Relaxed structures from a DFT study of Nb on Au's site at the 1/2⟨110⟩ 60° dislocation in Au (Fm-3m)

They can include metastable forms and reference structures, such as a clean host or a free molecule. Learned potentials proposed many of the starting structures, and made any amorphous part.

The defect in the dipole's cell (Au629Nb), relaxed in PBEsol with the first 426 atoms held:
630
Lattice="43.9403 0 -0.7218 1.2405 28.2963 0.7132 0 0 8.6613" pbc="T T T"
Au 42.462 10.467 -0.264
Au 44.093 12.923 -0.321
Au 40.888 8.031 -0.162
Au 39.202 12.779 -0.186
Au 40.848 15.215 -0.201
Au 42.473 17.647 -0.219
Au 41.219 1.049 -0.068
Au 37.597 17.567 -0.061
Au 42.842 3.41 -0.025
Au 39.181 20.022 -0.03
Au 29.639 19.94 0.145
Au 34.386 19.933 0.081
Au 32.21 22.332 0.143
Au 37.485 22.38 0.122
Au 24.841 20.127 0.2
Au 19.93 20.302 0.224
Au 26.924 22.434 0.218
Au 33.931 24.628 0.185
Au 28.719 24.678 0.228
Au 3.418 10.666 0.269
Au 21.758 22.606 0.272
Au 39.146 24.696 0.317
Au 23.527 24.86 0.304
Au 1.867 8.208 0.388
Au 1.799 15.387 0.369
Au 20.11 27.293 0.397
Au 40.818 26.998 0.543
Au 42.774 22.468 0.58
Au 0.494 5.775 0.713
Au 44.384 24.811 0.692
Au 2.457 1.239 0.805
Au 4.097 3.591 0.917
Au 7.662 1.351 1.085
Au 18.012 1.334 1.193
Au 12.848 1.4 1.218
Au 5.761 5.899 1.224
Au 43.357 8.107 1.224
Au 40.011 10.398 1.245
Au 41.647 12.837 1.196
Au 43.294 15.285 1.17
Au 38.634 0.983 1.28
Au 9.334 3.659 1.262
Au 14.542 3.7 1.284
Au 16.305 5.97 1.303
Au 38.409 15.168 1.304
Au 40.026 17.601 1.315
Au 41.597 20.023 1.274
Au 43.805 1.14 1.448
Au 40.27 3.332 1.357
Au 41.872 5.698 1.374
Au 11.007 5.981 1.366
Au 9.122 8.33 1.445
Au 13.89 8.419 1.369
Au 15.572 10.831 1.417
Au 35.174 17.517 1.433
Au 10.721 10.801 1.496
Au 12.356 13.234 1.533
Au 17.24 13.196 1.471
Au 18.917 15.545 1.533
Au 36.775 19.988 1.486
Au 4.005 22.616 1.545
Au 2.067 27.171 1.468
Au 5.866 10.718 1.619
Au 7.485 13.149 1.627
Au 9.132 15.587 1.625
Au 14.023 15.634 1.564
Au 20.619 17.889 1.6
Au 10.79 18.008 1.618
Au 15.715 18.008 1.606
Au 32.012 19.907 1.557
Au 27.253 20.022 1.619
Au 7.477 20.34 1.625
Au 12.456 20.394 1.639
Au 34.857 22.341 1.558
Au 29.556 22.365 1.624
Au 9.081 22.722 1.625
Au 31.326 24.63 1.641
Au 5.604 24.982 1.56
Au 7.237 27.334 1.633
Au 4.296 8.295 1.67
Au 4.246 15.476 1.737
Au 5.88 17.917 1.686
Au 2.531 20.204 1.712
Au 22.399 20.224 1.661
Au 17.445 20.357 1.665
Au 40.108 22.419 1.679
Au 24.326 22.521 1.693
Au 14.144 22.739 1.703
Au 19.211 22.674 1.725
Au 36.535 24.66 1.654
Au 26.117 24.762 1.71
Au 10.732 25.063 1.705
Au 0.971 10.565 1.813
Au 2.598 13.026 1.765
Au 0.98 17.745 1.847
Au 20.953 24.951 1.775
Au 15.841 25.058 1.786
Au 38.207 26.967 1.826
Au 12.407 27.382 1.825
Au 17.54 27.356 1.858
Au 41.772 24.726 1.986
Au 43.414 27.073 2.108
Au 1.488 3.501 2.22
Au 3.093 5.848 2.314
Au 5.052 1.319 2.366
Au 10.262 1.38 2.627
Au 6.723 3.623 2.591
Au 42.462 10.467 2.623
Au 44.093 12.923 2.566
Au 44.024 20.101 2.555
Au 15.429 1.388 2.66
Au 11.938 3.695 2.737
Au 17.148 3.66 2.698
Au 40.888 8.031 2.725
Au 39.202 12.779 2.701
Au 40.848 15.215 2.687
Au 42.473 17.647 2.668
Au 41.219 1.049 2.819
Au 8.383 5.939 2.796
Au 13.651 5.997 2.784
Au 11.514 8.386 2.846
Au 16.263 8.397 2.781
Au 37.597 17.567 2.826
Au 42.842 3.41 2.863
Au 13.146 10.839 2.897
Au 14.798 13.238 2.943
Au 39.181 20.022 2.857
Au 1.439 22.538 2.922
Au 3.031 24.902 2.941
Au 6.713 8.3 2.967
Au 8.297 10.752 2.992
Au 9.92 13.196 3.019
Au 11.576 15.624 3.033
Au 16.472 15.608 2.99
Au 18.173 17.963 3.049
Au 29.639 19.94 3.032
Au 34.386 19.933 2.969
Au 32.21 22.332 3.03
Au 37.485 22.38 3.009
Au 6.548 22.679 3.028
Au 4.653 27.264 2.984
Au 5.044 13.1 3.134
Au 6.69 15.538 3.118
Au 8.333 17.971 3.086
Au 13.252 18.023 3.052
Au 24.841 20.127 3.087
Au 4.998 20.283 3.091
Au 19.93 20.302 3.111
Au 9.963 20.378 3.069
Au 14.952 20.387 3.098
Au 26.924 22.434 3.105
Au 11.613 22.74 3.112
Au 33.931 24.628 3.072
Au 28.719 24.678 3.115
Au 8.168 25.039 3.072
Au 3.418 10.666 3.156
Au 3.428 17.845 3.199
Au 21.758 22.606 3.159
Au 16.676 22.719 3.165
Au 39.146 24.696 3.204
Au 23.527 24.86 3.191
Au 18.393 25.019 3.232
Au 13.289 25.069 3.204
Au 9.827 27.364 3.191
Au 1.867 8.208 3.275
Au 1.799 15.387 3.256
Au 20.11 27.293 3.284
Au 14.975 27.384 3.3
Au 40.818 26.998 3.43
Au 42.774 22.468 3.467
Au 0.494 5.775 3.6
Au 44.384 24.811 3.579
Au 2.457 1.239 3.692
Au 4.097 3.591 3.804
Au 7.662 1.351 3.972
Au 18.012 1.334 4.08
Au 12.848 1.4 4.105
Au 9.334 3.659 4.149
Au 5.761 5.899 4.111
Au 43.357 8.107 4.111
Au 40.011 10.398 4.132
Au 41.647 12.837 4.083
Au 43.294 15.285 4.057
Au 38.634 0.983 4.167
Au 40.27 3.332 4.244
Au 14.542 3.7 4.171
Au 16.305 5.97 4.191
Au 38.409 15.168 4.191
Au 40.026 17.601 4.202
Au 41.597 20.023 4.161
Au 43.805 1.14 4.335
Au 41.872 5.698 4.261
Au 11.007 5.981 4.253
Au 9.122 8.33 4.332
Au 13.89 8.419 4.257
Au 15.572 10.831 4.304
Au 35.174 17.517 4.32
Au 10.721 10.801 4.383
Au 12.356 13.234 4.42
Au 17.24 13.196 4.358
Au 18.917 15.545 4.42
Au 32.012 19.907 4.444
Au 36.775 19.988 4.373
Au 34.857 22.341 4.445
Au 4.005 22.616 4.433
Au 5.604 24.982 4.447
Au 2.067 27.171 4.355
Au 5.866 10.718 4.506
Au 7.485 13.149 4.514
Au 9.132 15.587 4.512
Au 14.023 15.634 4.451
Au 20.619 17.889 4.487
Au 10.79 18.008 4.505
Au 15.715 18.008 4.493
Au 27.253 20.022 4.506
Au 22.399 20.224 4.548
Au 7.477 20.34 4.512
Au 12.456 20.394 4.526
Au 29.556 22.365 4.511
Au 9.081 22.722 4.512
Au 31.326 24.63 4.528
Au 36.535 24.66 4.541
Au 7.237 27.334 4.52
Au 4.296 8.295 4.557
Au 4.246 15.476 4.624
Au 5.88 17.917 4.573
Au 2.531 20.204 4.599
Au 17.445 20.357 4.552
Au 40.108 22.419 4.566
Au 24.326 22.521 4.58
Au 14.144 22.739 4.59
Au 19.211 22.674 4.612
Au 26.117 24.762 4.597
Au 10.732 25.063 4.592
Au 0.971 10.565 4.7
Au 2.598 13.026 4.652
Au 0.98 17.745 4.734
Au 20.953 24.951 4.662
Au 15.841 25.058 4.673
Au 38.207 26.968 4.713
Au 12.407 27.382 4.712
Au 17.54 27.356 4.746
Au 41.772 24.726 4.873
Au 43.414 27.073 4.996
Au 1.488 3.501 5.107
Au 3.093 5.848 5.201
Au 5.052 1.319 5.253
Au 44.024 20.101 5.442
Au 10.262 1.38 5.514
Au 15.429 1.388 5.547
Au 6.723 3.623 5.478
Au 42.462 10.467 5.51
Au 44.093 12.923 5.453
Au 11.938 3.695 5.624
Au 17.148 3.66 5.586
Au 40.888 8.031 5.612
Au 39.202 12.779 5.588
Au 40.848 15.215 5.574
Au 42.473 17.647 5.555
Au 41.219 1.049 5.706
Au 8.383 5.94 5.683
Au 13.651 5.997 5.671
Au 11.514 8.386 5.733
Au 16.263 8.397 5.668
Au 37.597 17.567 5.713
Au 39.181 20.022 5.744
Au 42.842 3.41 5.75
Au 13.145 10.839 5.784
Au 14.798 13.238 5.83
Au 1.439 22.538 5.809
Au 3.031 24.902 5.828
Au 6.713 8.3 5.855
Au 8.297 10.752 5.879
Au 9.92 13.196 5.906
Au 11.576 15.624 5.92
Au 16.472 15.608 5.877
Au 13.252 18.023 5.939
Au 18.173 17.963 5.936
Au 29.639 19.94 5.92
Au 34.386 19.933 5.856
Au 32.21 22.332 5.917
Au 37.485 22.38 5.896
Au 6.548 22.679 5.916
Au 4.653 27.264 5.871
Au 3.418 10.666 6.043
Au 5.044 13.1 6.021
Au 6.69 15.538 6.005
Au 8.333 17.971 5.973
Au 24.841 20.127 5.974
Au 4.998 20.283 5.978
Au 19.93 20.302 5.998
Au 9.963 20.378 5.956
Au 14.952 20.387 5.985
Au 26.924 22.434 5.992
Au 21.758 22.606 6.046
Au 11.613 22.74 5.999
Au 33.931 24.628 5.959
Au 28.719 24.678 6.002
Au 8.168 25.039 5.959
Au 1.799 15.387 6.143
Au 3.428 17.845 6.086
Au 16.676 22.719 6.052
Au 39.146 24.696 6.091
Au 23.527 24.86 6.078
Au 18.393 25.019 6.119
Au 13.289 25.069 6.091
Au 9.827 27.364 6.078
Au 1.867 8.208 6.162
Au 20.11 27.293 6.171
Au 14.975 27.384 6.187
Au 40.818 26.998 6.317
Au 42.774 22.468 6.354
Au 0.494 5.775 6.487
Au 44.384 24.811 6.466
Au 2.457 1.239 6.579
Au 4.097 3.591 6.692
Au 7.662 1.351 6.859
Au 43.294 15.285 6.944
Au 18.012 1.334 6.968
Au 12.848 1.4 6.992
Au 9.334 3.659 7.037
Au 5.761 5.899 6.998
Au 43.357 8.107 6.999
Au 40.011 10.398 7.019
Au 41.647 12.837 6.971
Au 41.597 20.023 7.048
Au 38.634 0.983 7.053
Au 40.27 3.332 7.131
Au 14.542 3.7 7.058
Au 41.872 5.698 7.149
Au 11.007 5.981 7.14
Au 16.305 5.97 7.078
Au 13.89 8.419 7.144
Au 38.409 15.168 7.079
Au 40.026 17.601 7.09
Au 43.805 1.14 7.223
Au 9.122 8.33 7.219
Au 15.572 10.831 7.191
Au 17.24 13.196 7.245
Au 35.174 17.517 7.208
Au 2.067 27.171 7.242
Au 10.721 10.801 7.27
Au 12.356 13.234 7.307
Au 18.917 15.545 7.307
Au 14.023 15.634 7.338
Au 32.012 19.907 7.332
Au 36.775 19.988 7.26
Au 34.857 22.341 7.333
Au 4.005 22.616 7.32
Au 5.604 24.982 7.334
Au 4.296 8.295 7.444
Au 5.866 10.718 7.393
Au 7.485 13.149 7.402
Au 9.132 15.587 7.399
Au 20.619 17.889 7.374
Au 10.79 18.008 7.392
Au 15.715 18.008 7.38
Au 27.253 20.022 7.394
Au 22.399 20.224 7.435
Au 7.477 20.34 7.399
Au 12.456 20.394 7.413
Au 17.445 20.357 7.439
Au 29.556 22.365 7.399
Au 9.081 22.722 7.399
Au 31.326 24.63 7.415
Au 36.535 24.66 7.429
Au 7.237 27.334 7.407
Au 2.598 13.026 7.539
Au 4.246 15.476 7.511
Au 5.88 17.917 7.461
Au 2.531 20.204 7.486
Au 40.108 22.419 7.454
Au 24.326 22.521 7.468
Au 14.144 22.739 7.477
Au 19.211 22.674 7.499
Au 26.117 24.762 7.485
Au 20.953 24.951 7.549
Au 10.732 25.063 7.479
Au 0.971 10.565 7.586
Au 0.98 17.745 7.621
Au 15.841 25.058 7.56
Au 38.207 26.967 7.601
Au 12.407 27.382 7.599
Au 17.54 27.356 7.633
Au 41.772 24.726 7.76
Au 43.414 27.073 7.883
Au 1.488 3.502 7.994
Au 5.052 1.319 8.14
Au 3.093 5.848 8.088
Au 44.024 20.101 8.33
Au 10.262 1.38 8.401
Au 15.429 1.388 8.434
Au 6.723 3.623 8.365
Au 11.938 3.695 8.511
Au 17.148 3.66 8.472
Au 8.383 5.939 8.569
Au 13.651 5.997 8.558
Au 11.514 8.386 8.62
Au 16.263 8.397 8.555
Au 6.713 8.3 8.741
Au 13.146 10.839 8.671
Au 14.798 13.238 8.717
Au 1.439 22.538 8.695
Au 3.031 24.902 8.715
Au 8.297 10.752 8.766
Au 9.92 13.196 8.793
Au 11.576 15.624 8.807
Au 16.472 15.608 8.764
Au 13.252 18.023 8.826
Au 18.173 17.963 8.823
Au 9.963 20.378 8.843
Au 6.548 22.679 8.802
Au 8.168 25.039 8.846
Au 4.653 27.264 8.757
Au 5.044 13.1 8.908
Au 6.69 15.538 8.892
Au 8.333 17.971 8.86
Au 4.998 20.283 8.865
Au 14.952 20.387 8.872
Au 11.613 22.74 8.886
Au 16.676 22.719 8.939
Au 3.428 17.845 8.973
Au 18.393 25.019 9.006
Au 13.289 25.069 8.977
Au 9.827 27.364 8.965
Au 14.975 27.384 9.074
Au 30.896 0.948 -0.377
Au 25.765 1.052 -0.359
Au 36.045 0.956 -0.276
Au 20.599 1.246 -0.286
Au 27.485 3.325 -0.309
Au 32.588 3.251 -0.277
Au 22.345 3.485 -0.265
Au 37.706 3.279 -0.155
Au 29.198 5.637 -0.249
Au 34.27 5.583 -0.187
Au 24.121 5.737 -0.238
Au 30.906 7.935 -0.183
Au 25.983 8.035 -0.205
Au 37.558 10.348 -0.157
Au 39.331 5.636 -0.108
Au 35.918 7.943 -0.144
Au 27.723 10.343 -0.14
Au 32.632 10.298 -0.129
Au 29.419 12.72 -0.069
Au 34.314 12.695 -0.106
Au 35.974 15.121 -0.089
Au 24.54 12.896 -0.035
Au 31.094 15.09 -0.017
Au 26.218 15.228 0.034
Au 32.748 17.485 0.031
Au 21.354 15.451 0.074
Au 27.898 17.573 0.098
Au 23.052 17.789 0.144
Au 30.442 26.945 0.265
Au 35.609 26.941 0.291
Au 25.274 27.1 0.326
Au 33.467 0.94 1.096
Au 28.334 0.981 1.065
Au 23.182 1.141 1.118
Au 30.036 3.272 1.142
Au 24.915 3.386 1.15
Au 35.144 3.258 1.215
Au 19.75 3.581 1.216
Au 26.65 5.649 1.214
Au 31.731 5.589 1.221
Au 21.545 5.821 1.231
Au 28.439 7.97 1.232
Au 36.799 5.597 1.297
Au 33.426 7.928 1.287
Au 38.411 7.978 1.298
Au 23.494 8.119 1.263
Au 18.644 8.32 1.304
Au 30.183 10.337 1.332
Au 35.099 10.311 1.307
Au 25.276 10.451 1.319
Au 36.76 12.731 1.305
Au 20.418 10.667 1.36
Au 31.869 12.694 1.361
Au 26.977 12.789 1.39
Au 22.109 13.005 1.427
Au 33.536 15.088 1.394
Au 28.652 15.142 1.452
Au 23.786 15.339 1.498
Au 30.323 17.503 1.51
Au 25.476 17.682 1.565
Au 33.023 26.924 1.702
Au 27.858 27.007 1.733
Au 22.687 27.2 1.809
Au 30.902 0.934 2.512
Au 25.762 1.047 2.53
Au 36.046 0.955 2.611
Au 20.597 1.245 2.601
Au 27.488 3.31 2.58
Au 32.583 3.257 2.606
Au 22.34 3.481 2.623
Au 37.708 3.279 2.732
Au 29.199 5.618 2.65
Au 34.264 5.584 2.697
Au 24.106 5.737 2.653
Au 18.941 5.908 2.709
Au 30.926 7.943 2.716
Au 35.932 7.942 2.742
Au 25.962 8.037 2.695
Au 21.044 8.217 2.724
Au 37.556 10.347 2.73
Au 39.331 5.637 2.779
Au 32.646 10.3 2.76
Au 27.72 10.369 2.759
Au 22.845 10.552 2.78
Au 17.995 10.769 2.828
Au 29.416 12.736 2.82
Au 34.317 12.698 2.782
Au 24.542 12.892 2.85
Au 35.974 15.123 2.798
Au 19.677 13.114 2.891
Au 31.095 15.094 2.871
Au 26.215 15.239 2.918
Au 32.75 17.485 2.919
Au 21.353 15.453 2.961
Au 27.899 17.572 2.985
Au 23.053 17.79 3.031
Au 30.441 26.947 3.152
Au 35.608 26.939 3.179
Au 25.272 27.097 3.213
Au 33.465 0.942 3.982
Au 28.335 0.979 3.957
Au 23.183 1.141 4.006
Au 30.034 3.279 4.027
Au 24.916 3.388 4.038
Au 35.145 3.259 4.1
Au 19.751 3.581 4.104
Au 31.731 5.591 4.111
Au 26.653 5.651 4.071
Au 21.545 5.821 4.12
Au 23.495 8.12 4.147
Au 36.8 5.598 4.182
Au 33.427 7.929 4.171
Au 28.438 7.982 4.172
Au 38.412 7.978 4.19
Au 18.644 8.321 4.197
Au 30.185 10.34 4.19
Au 35.099 10.311 4.197
Au 25.276 10.453 4.21
Au 20.418 10.668 4.242
Au 31.87 12.697 4.25
Au 36.76 12.731 4.192
Au 26.976 12.798 4.276
Au 22.109 13.006 4.311
Au 28.653 15.14 4.341
Au 33.537 15.088 4.283
Au 23.785 15.343 4.385
Au 30.322 17.502 4.398
Au 25.476 17.679 4.455
Au 33.024 26.922 4.595
Au 27.858 27.007 4.621
Au 22.687 27.201 4.695
Au 30.895 0.949 5.397
Au 25.764 1.052 5.418
Au 36.045 0.957 5.498
Au 20.599 1.246 5.489
Au 27.486 3.324 5.469
Au 32.587 3.253 5.49
Au 22.346 3.485 5.511
Au 24.123 5.738 5.542
Au 37.706 3.28 5.619
Au 29.193 5.649 5.555
Au 34.273 5.584 5.58
Au 18.942 5.906 5.596
Au 30.909 7.941 5.615
Au 35.919 7.944 5.629
Au 25.985 8.045 5.595
Au 21.059 8.217 5.61
Au 32.633 10.3 5.65
Au 37.558 10.347 5.618
Au 39.331 5.637 5.666
Au 27.721 10.355 5.654
Au 22.837 10.556 5.664
Au 17.997 10.77 5.715
Au 29.419 12.72 5.71
Au 34.315 12.695 5.67
Au 24.54 12.899 5.733
Au 35.973 15.121 5.685
Au 19.678 13.113 5.778
Au 31.094 15.089 5.759
Au 26.218 15.231 5.808
Au 21.354 15.451 5.848
Au 32.748 17.484 5.805
Au 27.899 17.572 5.871
Au 23.052 17.791 5.918
Au 30.442 26.944 6.04
Au 35.608 26.941 6.065
Au 25.273 27.099 6.101
Au 28.334 0.979 6.841
Au 33.466 0.941 6.87
Au 23.182 1.141 6.893
Au 30.033 3.282 6.913
Au 24.926 3.396 6.924
Au 35.143 3.26 6.988
Au 19.753 3.581 6.991
Au 31.763 5.572 6.994
Au 26.693 5.691 6.973
Au 21.546 5.821 7.006
Nb 28.442 7.987 7.033
Au 23.501 8.12 7.035
Au 36.8 5.597 7.07
Au 33.423 7.931 7.059
Au 38.406 7.977 7.076
Au 18.65 8.322 7.081
Au 30.156 10.293 7.091
Au 35.1 10.313 7.083
Au 25.255 10.475 7.099
Au 20.417 10.669 7.131
Au 31.866 12.687 7.136
Au 36.759 12.731 7.079
Au 26.979 12.791 7.165
Au 22.111 13.005 7.2
Au 28.653 15.142 7.228
Au 33.538 15.089 7.169
Au 23.785 15.342 7.272
Au 30.322 17.501 7.285
Au 25.477 17.676 7.342
Au 33.022 26.929 7.479
Au 27.859 27.007 7.507
Au 22.685 27.198 7.583
Au 18.942 5.907 8.482
Au 21.059 8.218 8.498
Au 22.836 10.555 8.558
Au 17.997 10.77 8.603
Au 19.678 13.113 8.665

The host alone in the perfect supercell (Au243), relaxed in PBEsol:
243
Lattice="22.5026 0 1.4436 12.5015 21.2157 1.4436 0 0 8.6613" pbc="T T T"
Au 0 0 0
Au 2.5 0 1.444
Au 7.501 0 1.444
Au 12.501 0 1.444
Au 17.502 0 1.443
Au 4.167 2.357 1.444
Au 9.168 2.357 1.444
Au 14.168 2.357 1.444
Au 19.169 2.357 1.444
Au 5.834 4.715 1.444
Au 10.835 4.715 1.444
Au 15.835 4.715 1.444
Au 7.501 7.072 1.444
Au 12.501 7.072 1.444
Au 17.502 7.072 1.443
Au 9.168 9.429 1.444
Au 14.168 9.429 1.444
Au 10.835 11.787 1.444
Au 15.835 11.787 1.444
Au 12.501 14.144 1.444
Au 14.168 16.501 1.444
Au 0 0 2.887
Au 5.001 0 2.887
Au 10.001 0 2.887
Au 15.002 0 2.887
Au 20.002 0 2.887
Au 1.667 2.357 2.887
Au 6.667 2.357 2.887
Au 11.668 2.357 2.887
Au 16.669 2.357 2.887
Au 21.669 2.357 2.887
Au 3.334 4.715 2.887
Au 8.334 4.715 2.887
Au 13.335 4.715 2.887
Au 18.335 4.715 2.887
Au 23.336 4.715 2.887
Au 5.001 7.072 2.887
Au 10.001 7.072 2.887
Au 15.002 7.072 2.887
Au 20.002 7.072 2.887
Au 25.003 7.072 2.887
Au 6.667 9.429 2.887
Au 11.668 9.429 2.887
Au 16.669 9.429 2.887
Au 21.669 9.429 2.887
Au 26.67 9.429 2.887
Au 8.334 11.787 2.887
Au 13.335 11.787 2.887
Au 18.335 11.787 2.887
Au 23.336 11.787 2.887
Au 28.337 11.787 2.887
Au 10.001 14.144 2.887
Au 15.002 14.144 2.887
Au 20.002 14.144 2.887
Au 25.003 14.144 2.887
Au 30.003 14.144 2.887
Au 11.668 16.501 2.887
Au 16.669 16.501 2.887
Au 21.669 16.501 2.887
Au 26.67 16.501 2.887
Au 31.67 16.501 2.887
Au 13.335 18.858 2.887
Au 18.335 18.858 2.887
Au 23.336 18.858 2.887
Au 28.337 18.858 2.887
Au 33.337 18.858 2.887
Au 2.5 0 4.331
Au 7.501 0 4.331
Au 12.501 0 4.331
Au 17.502 0 4.331
Au 4.167 2.357 4.331
Au 9.168 2.357 4.331
Au 14.168 2.357 4.331
Au 19.169 2.357 4.331
Au 5.834 4.715 4.331
Au 10.835 4.715 4.331
Au 15.835 4.715 4.331
Au 20.836 4.715 4.331
Au 7.501 7.072 4.331
Au 12.501 7.072 4.331
Au 17.502 7.072 4.331
Au 22.503 7.072 4.331
Au 9.168 9.429 4.331
Au 14.168 9.429 4.331
Au 19.169 9.429 4.331
Au 24.169 9.429 4.331
Au 10.835 11.787 4.331
Au 15.835 11.787 4.331
Au 20.836 11.787 4.331
Au 25.836 11.787 4.331
Au 12.501 14.144 4.331
Au 17.502 14.144 4.331
Au 22.503 14.144 4.331
Au 27.503 14.144 4.331
Au 14.168 16.501 4.331
Au 19.169 16.501 4.331
Au 24.169 16.501 4.331
Au 29.17 16.501 4.331
Au 15.835 18.858 4.331
Au 20.836 18.858 4.331
Au 25.836 18.858 4.331
Au 30.837 18.858 4.331
Au 0 0 5.774
Au 5.001 0 5.774
Au 10.001 0 5.774
Au 15.002 0 5.774
Au 20.002 0 5.774
Au 1.667 2.357 5.774
Au 6.667 2.357 5.774
Au 11.668 2.357 5.774
Au 16.669 2.357 5.774
Au 21.669 2.357 5.774
Au 3.334 4.715 5.774
Au 8.334 4.715 5.774
Au 13.335 4.715 5.774
Au 18.335 4.715 5.774
Au 23.336 4.715 5.774
Au 5.001 7.072 5.774
Au 10.001 7.072 5.774
Au 15.002 7.072 5.774
Au 20.002 7.072 5.774
Au 25.003 7.072 5.774
Au 6.667 9.429 5.774
Au 11.668 9.429 5.774
Au 16.669 9.429 5.774
Au 21.669 9.429 5.774
Au 26.67 9.429 5.774
Au 8.334 11.787 5.774
Au 13.335 11.787 5.774
Au 18.335 11.787 5.774
Au 23.336 11.787 5.774
Au 28.337 11.787 5.774
Au 10.001 14.144 5.774
Au 15.002 14.144 5.774
Au 20.002 14.144 5.774
Au 25.003 14.144 5.774
Au 30.003 14.144 5.774
Au 11.668 16.501 5.774
Au 16.669 16.501 5.774
Au 21.669 16.501 5.774
Au 26.67 16.501 5.774
Au 31.67 16.501 5.774
Au 13.335 18.858 5.774
Au 18.335 18.858 5.774
Au 23.336 18.858 5.774
Au 28.337 18.858 5.774
Au 33.337 18.858 5.774
Au 2.5 0 7.218
Au 7.501 0 7.218
Au 12.501 0 7.218
Au 17.502 0 7.218
Au 4.167 2.357 7.218
Au 9.168 2.357 7.218
Au 14.168 2.357 7.218
Au 19.169 2.357 7.218
Au 5.834 4.715 7.218
Au 10.835 4.715 7.218
Au 15.835 4.715 7.218
Au 20.836 4.715 7.218
Au 7.501 7.072 7.218
Au 12.501 7.072 7.218
Au 17.502 7.072 7.218
Au 22.503 7.072 7.218
Au 9.168 9.429 7.218
Au 14.168 9.429 7.218
Au 19.169 9.429 7.218
Au 24.169 9.429 7.218
Au 10.835 11.787 7.218
Au 15.835 11.787 7.218
Au 20.836 11.787 7.218
Au 25.836 11.787 7.218
Au 12.501 14.144 7.218
Au 17.502 14.144 7.218
Au 22.503 14.144 7.218
Au 27.503 14.144 7.218
Au 14.168 16.501 7.218
Au 19.169 16.501 7.218
Au 24.169 16.501 7.218
Au 29.17 16.501 7.218
Au 15.835 18.858 7.218
Au 20.836 18.858 7.218
Au 25.836 18.858 7.218
Au 30.837 18.858 7.218
Au 5.001 0 8.661
Au 10.001 0 8.661
Au 15.002 0 8.661
Au 20.002 0 8.661
Au 1.667 2.357 8.661
Au 6.667 2.357 8.661
Au 11.668 2.357 8.661
Au 16.669 2.357 8.661
Au 21.669 2.357 8.661
Au 3.334 4.715 8.661
Au 8.334 4.715 8.661
Au 13.335 4.715 8.661
Au 18.335 4.715 8.661
Au 23.336 4.715 8.661
Au 5.001 7.072 8.661
Au 10.001 7.072 8.661
Au 15.002 7.072 8.661
Au 20.002 7.072 8.661
Au 25.003 7.072 8.661
Au 6.667 9.429 8.661
Au 11.668 9.429 8.661
Au 16.669 9.429 8.661
Au 21.669 9.429 8.661
Au 26.67 9.429 8.661
Au 8.334 11.787 8.661
Au 13.335 11.787 8.661
Au 18.335 11.787 8.661
Au 23.336 11.787 8.661
Au 28.337 11.787 8.661
Au 10.001 14.144 8.661
Au 15.002 14.144 8.661
Au 20.002 14.144 8.661
Au 25.003 14.144 8.661
Au 30.003 14.144 8.661
Au 11.668 16.501 8.661
Au 16.669 16.501 8.661
Au 21.669 16.501 8.661
Au 26.67 16.501 8.661
Au 31.67 16.501 8.661
Au 13.335 18.858 8.661
Au 18.335 18.858 8.661
Au 23.336 18.858 8.661
Au 28.337 18.858 8.661
Au 33.337 18.858 8.661
Au 20.836 4.715 10.105
Au 22.503 7.072 10.105
Au 19.169 9.429 10.105
Au 24.169 9.429 10.105
Au 20.836 11.787 10.105
Au 25.836 11.787 10.105
Au 17.502 14.144 10.105
Au 22.503 14.144 10.105
Au 27.503 14.144 10.105
Au 19.169 16.501 10.105
Au 24.169 16.501 10.105
Au 29.17 16.501 10.105
Au 15.835 18.858 10.105
Au 20.836 18.858 10.105
Au 25.836 18.858 10.105
Au 30.837 18.858 10.105
